Relaxed crystal structures

Ba10Mo10O29 (P4/m), relaxed in r2SCAN:
{"group": "P4/m", "cell": {"a": 9.113, "c": 8.02}, "sites": [["Ba", "4j", 0.1019, 0.3036, 0], ["Ba", "4k", 0.0986, 0.2952, 0.5], ["Ba", "1c", 0.5, 0.5, 0], ["Ba", "1d", 0.5, 0.5, 0.5], ["Mo", "2g", 0, 0, 0.2398], ["Mo", "8l", 0.4007, 0.1996, 0.2503], ["O", "1b", 0, 0, 0.5], ["O", "4j", 0.4025, 0.2017, 0], ["O", "4k", 0.3985, 0.198, 0.5], ["O", "8l", 0.1983, 0.0991, 0.2423], ["O", "8l", 0.2996, 0.3994, 0.2519], ["O", "4i", 0, 0.5, 0.2504]]}

Ba2TiNbO6 (I41/amd), relaxed in r2SCAN:
{"group": "I4_1/amd", "origin": 1, "cell": {"a": 8.102, "c": 16.191}, "sites": [["Ba", "16g", 0.2447, 0.2447, 0], ["Ti", "8e", 0, 0, 0.1245], ["Nb", "8e", 0, 0, 0.3744], ["O", "4a", 0, 0, 0], ["O", "4b", 0, 0, 0.5], ["O", "8e", 0, 0, 0.2494], ["O", "8c", 0, 0.25, 0.125], ["O", "8d", 0, 0.25, 0.625], ["O", "16h", 0, 0.2499, 0.3748]]}
